Relaxed structures: R-3m Ca2AsI(10-14) on P21/c La2SiO5(010)

5 cells of Ca2AsI(10-14) on 3 of La2SiO5(010), with [12-3-1] along [101]; the film is strained by −1.5% and −4.1% in the plane and +1.6% along its normal. The learned potential PET-MAD placed the film on the substrate, for up to three pairs of terminations. DFT then relaxed up to 6 Å on each side of the interface, with the rest of the substrate held and the rest of the film rigid, and the same atoms of each slab alone.

The interface (30 As, 60 Ca, 30 I, 60 La, 150 O and 30 Si atoms), relaxed in r2SCAN+rVV10:
360
Lattice="4.0497 8.7938 0 -16.9854 8.7938 0 0 0 50.4" pbc="T T F"
O -0.281 3.738 6.84
O -10.254 12.532 6.84
O -3.242 12.532 6.84
O -0.182 1.078 7.627
O -12.997 7.808 7.636
O -5.986 7.808 7.636
O 1.026 7.808 7.636
O -10.156 9.871 7.627
O -3.144 9.871 7.627
La -15.125 8.633 7.684
La -8.114 8.633 7.684
La -1.102 8.633 7.684
La -6.093 5.48 7.887
La 0.918 5.48 7.887
La -9.056 14.274 7.887
Si -0.38 2.646 7.994
Si -10.353 11.44 7.994
Si -3.342 11.44 7.994
O -8.259 6.298 8.072
O -1.247 6.297 8.072
O -11.221 15.091 8.072
O -3.746 5.423 8.424
O -13.719 14.217 8.424
O -6.708 14.217 8.424
O -1.72 2.622 8.993
O -11.694 11.416 8.993
O -4.682 11.416 8.993
O 0.806 3.132 9.052
Si -9.469 6.111 9.142
Si -2.457 6.111 9.142
O -9.168 11.926 9.052
O -2.156 11.926 9.052
Si -12.431 14.904 9.142
La -11.827 8.936 9.319
La -4.815 8.936 9.319
La 2.197 8.936 9.319
O -14.19 9.734 9.441
O -7.178 9.734 9.441
O -0.166 9.734 9.441
O -9.674 7.703 9.554
O -2.663 7.703 9.554
O -12.636 16.497 9.554
La -3.915 3.392 9.833
La -13.889 12.186 9.833
La -6.877 12.186 9.833
O -9.116 5.214 10.442
O -2.104 5.214 10.442
O -12.078 14.008 10.442
O -5.683 5.254 10.478
O 1.329 5.254 10.478
O -8.645 14.048 10.478
La -0.475 3.397 11.2
La -10.449 12.191 11.2
La -3.437 12.191 11.2
O -13.076 7.767 11.337
O -6.064 7.767 11.337
O 0.948 7.767 11.337
O -0.666 0.999 11.361
La -15.411 8.869 11.384
La -8.399 8.869 11.384
La -1.387 8.869 11.384
O -10.639 9.793 11.361
O -3.628 9.793 11.361
Si -5.89 6.204 11.758
Si 1.122 6.204 11.758
O -15.268 11.365 11.812
O -8.256 11.365 11.812
O -1.245 11.365 11.812
Si -8.852 14.997 11.758
O -2.82 3.191 12.076
O -12.793 11.985 12.076
O -5.782 11.985 12.076
O -7.142 5.589 12.616
O -0.131 5.589 12.616
O -10.104 14.383 12.616
Si -4.097 2.626 12.92
O -11.675 6.218 12.866
O -4.664 6.218 12.866
O 2.348 6.218 12.866
Si -14.071 11.42 12.92
Si -7.059 11.42 12.92
O -9.314 7.8 13.284
O -2.303 7.8 13.284
La -11.579 8.693 13.27
La -4.567 8.693 13.27
La 2.444 8.692 13.27
O -13.874 9.844 13.329
O -6.862 9.844 13.329
O 0.149 9.844 13.329
O -12.276 16.594 13.284
La -9.478 5.372 13.49
La -2.466 5.372 13.49
La -12.44 14.166 13.49
O -4.335 3.582 14.191
O -0.83 3.582 14.23
O -14.309 12.375 14.191
O -10.803 12.375 14.23
O -7.297 12.375 14.191
O -3.792 12.375 14.23
La -5.972 5.372 14.932
La 1.04 5.372 14.932
La -8.934 14.166 14.932
O -0.394 1.05 15.093
O -12.82 7.8 15.138
O -5.808 7.8 15.138
O 1.203 7.8 15.138
O -10.368 9.844 15.093
O -3.356 9.844 15.093
La -15.085 8.693 15.151
La -8.073 8.693 15.151
La -1.062 8.693 15.151
Si -0.591 2.627 15.502
Si -10.565 11.42 15.502
Si -3.553 11.42 15.502
O -8.17 6.218 15.556
O -1.158 6.218 15.556
O -11.132 15.012 15.556
O -10.648 5.589 15.805
O -3.636 5.59 15.805
O -13.61 14.383 15.805
O 0.674 3.204 16.367
O -9.299 11.998 16.367
O -2.288 11.998 16.367
O -1.804 2.575 16.617
O -11.778 11.369 16.617
O -4.766 11.369 16.617
Si -9.383 6.167 16.671
Si -2.371 6.167 16.671
Si -12.345 14.961 16.671
La -11.874 8.895 17.021
La -4.862 8.895 17.021
La 2.149 8.895 17.021
O -14.139 9.788 17.035
O -7.127 9.788 17.035
O -0.116 9.788 17.035
O -9.579 7.744 17.08
O -2.568 7.744 17.08
O -12.541 16.538 17.08
La -4.002 3.422 17.241
La -13.975 12.216 17.241
La -6.964 12.216 17.241
O -9.144 5.212 17.942
O -2.132 5.212 17.942
O -12.106 14.006 17.942
O -5.638 5.212 17.981
O 1.373 5.212 17.981
O -8.6 14.006 17.981
La -0.496 3.422 18.682
La -10.47 12.216 18.682
La -3.458 12.216 18.682
O -13.085 7.744 18.843
O -6.073 7.744 18.843
O 0.938 7.744 18.843
O -0.659 0.994 18.889
La -15.38 8.895 18.902
La -8.368 8.895 18.902
La -1.357 8.895 18.902
O -10.633 9.788 18.889
O -3.622 9.788 18.889
Si -5.877 6.167 19.252
Si 1.135 6.167 19.252
O -15.284 11.369 19.306
O -8.272 11.369 19.306
O -1.26 11.369 19.306
Si -8.839 14.961 19.252
O -2.831 3.204 19.556
O -12.805 11.998 19.556
O -5.793 11.998 19.556
O -7.168 5.636 20.093
O -0.148 5.611 20.089
O -10.114 14.406 20.108
Si -4.087 2.603 20.416
O -11.679 6.236 20.361
O -4.679 6.227 20.366
O 2.343 6.214 20.363
Si -14.065 11.386 20.419
Si -7.056 11.396 20.423
O -9.326 7.82 20.847
O -2.334 7.8 20.767
La -11.551 8.726 20.813
La -4.553 8.727 20.782
La 2.471 8.701 20.779
O 0.163 9.827 20.829
O -12.257 16.533 20.849
La -2.496 5.372 20.943
O -13.885 9.822 20.861
O -6.872 9.83 20.858
La -9.484 5.384 20.995
La -12.478 14.127 21.026
O -0.811 3.546 21.611
O -3.726 12.408 21.633
O -4.298 3.571 21.679
O -7.308 12.349 21.696
O -14.272 12.362 21.674
O -10.754 12.379 21.652
La 0.974 5.34 22.305
La -6.015 5.393 22.33
La -8.963 14.204 22.306
O -0.289 1.067 22.565
O -3.217 9.933 22.577
O -5.733 7.845 22.744
O 1.259 7.817 22.712
La -1.086 8.667 22.733
O -10.288 9.945 22.69
O -12.788 7.838 22.766
La -15.141 8.595 22.835
Si -0.538 2.656 22.933
La -8.068 8.646 22.851
O -1.232 6.176 23.002
Si -10.533 11.533 23.001
Si -3.455 11.527 22.964
O -10.778 5.611 23.192
O -8.252 6.176 23.187
O -3.761 5.59 23.26
O -13.78 14.301 23.306
O -11.208 14.844 23.35
O 0.732 3.337 23.694
O -6.247 3.421 23.752
O -1.8 2.515 23.948
O -4.754 11.373 23.925
O -9.321 12.274 23.862
Si -2.478 6.185 24.091
O -11.77 11.507 24.071
Si -9.592 6.194 24.171
Si -12.607 14.938 24.244
O -2.679 7.754 24.444
La 2.127 8.977 24.443
O -0.023 9.806 24.439
La -3.912 3.285 24.486
O -9.799 7.767 24.516
La -11.837 9.036 24.548
La -4.711 9.038 24.456
O -6.899 9.745 24.548
La -6.895 12.042 24.492
O -12.811 16.519 24.492
O -14.04 9.734 24.576
La -14.098 11.976 24.617
O -2.277 5.176 25.309
O -9.628 5.182 25.415
O -12.618 13.998 25.575
Ca -10.546 12.881 25.8
Ca -1.397 4.878 27.233
I 0.777 7.418 27.323
As 0.892 3.128 27.482
I -12.102 7.268 27.501
As -12.097 11.366 27.504
As -8.015 11.873 27.455
Ca -5.754 13.676 27.544
As -3.53 2.977 27.64
As -3.698 11.62 27.574
Ca -13.768 13.683 27.606
I -7.728 7.312 27.678
I -3.77 7.374 27.706
Ca -5.738 4.759 27.762
Ca -14.258 9.743 27.93
Ca -1.526 9.776 27.852
Ca -9.865 9.718 27.992
Ca -5.928 9.932 28.031
I -12.221 16.295 27.954
Ca -1.258 1.234 28.091
Ca -12.015 11.576 30.447
Ca 0.782 2.908 30.517
Ca -3.668 11.556 30.526
Ca -7.952 11.697 30.469
Ca -3.506 2.837 30.575
I -1.441 5.366 30.753
As -9.939 9.687 30.847
As -1.518 9.691 30.808
As -1.352 1.01 30.892
I -9.873 5.308 30.862
I -5.681 5.286 30.924
As -14.144 9.767 30.866
As -5.809 9.762 30.88
I -14.194 14.132 30.869
I -10.057 14.107 30.927
Ca -12.075 7.801 31.096
Ca -7.837 7.807 31.124
Ca -3.65 7.838 31.092
Ca 0.62 7.836 31.115
Ca -12.162 16.647 31.131
Ca -1.366 0.761 33.755
Ca -14.144 9.555 33.755
Ca -9.937 9.555 33.755
Ca -5.73 9.555 33.755
Ca -1.523 9.555 33.755
I -3.53 3.252 34.016
I 0.677 3.252 34.016
As -12.022 7.649 34.017
As -7.815 7.649 34.017
As -3.608 7.649 34.017
As 0.599 7.649 34.017
I -12.102 12.046 34.016
I -7.895 12.046 34.016
I -3.688 12.046 34.016
As -12.18 16.443 34.017
Ca -9.902 5.744 34.279
Ca -5.695 5.744 34.279
Ca -1.488 5.744 34.279
Ca -14.266 14.537 34.279
Ca -10.059 14.537 34.279
Ca -12.003 7.462 36.932
Ca -7.796 7.462 36.932
Ca -3.589 7.462 36.932
Ca 0.618 7.462 36.932
Ca -12.161 16.256 36.932
I -1.389 1.159 37.193
As -9.882 5.556 37.194
As -5.675 5.556 37.194
As -1.468 5.556 37.194
I -14.168 9.953 37.193
I -9.961 9.953 37.193
I -5.754 9.953 37.193
I -1.547 9.953 37.193
As -14.246 14.35 37.194
As -10.039 14.35 37.194
Ca -3.554 3.65 37.456
Ca 0.653 3.65 37.456
Ca -12.125 12.444 37.456
Ca -7.918 12.444 37.456
Ca -3.711 12.444 37.456
Ca -9.865 5.369 40.115
Ca -5.658 5.369 40.115
Ca -1.451 5.369 40.115
Ca -14.23 14.162 40.115
Ca -10.023 14.162 40.115
As -3.536 3.462 40.346
As 0.671 3.462 40.346
I -12.03 7.851 40.312
I -7.823 7.851 40.312
I -3.616 7.851 40.312
I 0.591 7.851 40.312
As -12.107 12.255 40.346
As -7.9 12.255 40.346
As -3.693 12.255 40.346
I -12.188 16.645 40.312
Ca -1.415 1.552 40.601
Ca -14.194 10.345 40.601
Ca -9.987 10.345 40.601
Ca -5.78 10.345 40.601
Ca -1.573 10.345 40.601
Ca -3.519 3.241 43.245
Ca 0.688 3.241 43.245
Ca -12.09 12.035 43.245
Ca -7.883 12.035 43.245
Ca -3.676 12.035 43.245
As -1.4 1.333 43.511
As -14.179 10.127 43.511
As -9.972 10.127 43.511
As -5.765 10.127 43.511
As -1.558 10.127 43.511
I -9.899 5.779 43.605
I -5.692 5.779 43.605
I -1.485 5.779 43.605
Ca -12.066 8.31 43.567
Ca -7.859 8.31 43.567
Ca -3.652 8.31 43.567
Ca 0.555 8.31 43.567
I -14.263 14.573 43.605
I -10.056 14.573 43.605
Ca -12.223 17.103 43.567

The strained slab of R-3m Ca2AsI(10-14) alone (30 As, 60 Ca and 30 I atoms), relaxed in r2SCAN+rVV10:
120
Lattice="4.0497 8.7938 0 -16.9854 8.7938 0 0 0 30.24" pbc="T T F"
I -12.001 7.433 7.121
I -7.794 7.433 7.121
I -3.587 7.433 7.121
I 0.62 7.433 7.121
I -12.158 16.227 7.121
As -3.51 3.09 7.215
As 0.696 3.09 7.215
Ca -5.624 4.908 7.162
Ca -1.417 4.908 7.162
As -12.082 11.883 7.215
As -7.875 11.883 7.215
As -3.668 11.883 7.215
Ca -14.195 13.702 7.162
Ca -9.988 13.702 7.162
Ca -5.781 13.702 7.162
Ca -1.393 1.182 7.48
Ca -14.171 9.976 7.48
Ca -9.964 9.976 7.48
Ca -5.757 9.976 7.48
Ca -1.55 9.976 7.48
Ca -3.496 2.868 10.125
Ca 0.711 2.868 10.125
Ca -12.068 11.662 10.125
Ca -7.861 11.662 10.125
Ca -3.654 11.662 10.125
As -1.375 0.956 10.377
I -9.868 5.359 10.419
I -5.661 5.359 10.419
I -1.454 5.359 10.419
As -14.154 9.75 10.377
As -9.947 9.75 10.377
As -5.74 9.75 10.377
As -1.533 9.75 10.377
I -14.232 14.153 10.419
I -10.025 14.153 10.419
Ca -12.033 7.845 10.61
Ca -7.826 7.845 10.61
Ca -3.619 7.845 10.61
Ca 0.588 7.845 10.61
Ca -12.19 16.639 10.61
Ca -1.358 0.768 13.269
Ca -14.137 9.561 13.269
Ca -9.93 9.561 13.269
Ca -5.723 9.561 13.269
Ca -1.516 9.561 13.269
I -3.522 3.258 13.531
I 0.684 3.258 13.531
As -12.015 7.655 13.531
As -7.808 7.655 13.531
As -3.601 7.655 13.531
As 0.606 7.655 13.531
I -12.094 12.052 13.531
I -7.887 12.052 13.531
I -3.68 12.052 13.531
As -12.172 16.449 13.531
Ca -9.894 5.75 13.793
Ca -5.687 5.75 13.793
Ca -1.48 5.75 13.793
Ca -14.259 14.543 13.793
Ca -10.052 14.543 13.793
Ca -11.996 7.468 16.446
Ca -7.789 7.468 16.446
Ca -3.582 7.468 16.446
Ca 0.625 7.468 16.446
Ca -12.153 16.262 16.446
I -1.382 1.165 16.708
As -9.874 5.562 16.708
As -5.667 5.562 16.708
As -1.46 5.562 16.708
I -14.16 9.959 16.708
I -9.953 9.959 16.708
I -5.746 9.959 16.708
I -1.539 9.959 16.708
As -14.238 14.356 16.708
As -10.031 14.356 16.708
Ca -3.546 3.656 16.97
Ca 0.661 3.656 16.97
Ca -12.118 12.45 16.97
Ca -7.911 12.45 16.97
Ca -3.704 12.45 16.97
Ca -9.857 5.375 19.629
Ca -5.65 5.375 19.629
Ca -1.443 5.375 19.629
Ca -14.222 14.168 19.629
Ca -10.015 14.168 19.629
I -12.023 7.857 19.826
I -7.816 7.857 19.826
I -3.609 7.857 19.826
I 0.598 7.857 19.826
I -12.18 16.651 19.826
As -3.528 3.468 19.86
As 0.679 3.468 19.86
As -12.099 12.262 19.86
As -7.892 12.262 19.86
As -3.685 12.262 19.86
Ca -1.408 1.558 20.116
Ca -14.186 10.351 20.116
Ca -9.979 10.351 20.116
Ca -5.772 10.351 20.116
Ca -1.565 10.351 20.116
Ca -3.511 3.247 22.76
Ca 0.696 3.247 22.76
Ca -12.082 12.041 22.76
Ca -7.875 12.041 22.76
Ca -3.668 12.041 22.76
As -1.393 1.339 23.026
As -14.171 10.133 23.026
As -9.964 10.133 23.026
As -5.757 10.133 23.026
As -1.55 10.133 23.026
I -9.891 5.785 23.119
I -5.684 5.785 23.119
I -1.477 5.785 23.119
Ca -12.058 8.316 23.082
Ca -7.851 8.316 23.082
Ca -3.644 8.316 23.082
Ca 0.563 8.316 23.082
I -14.255 14.579 23.119
I -10.048 14.579 23.119
Ca -12.215 17.11 23.082
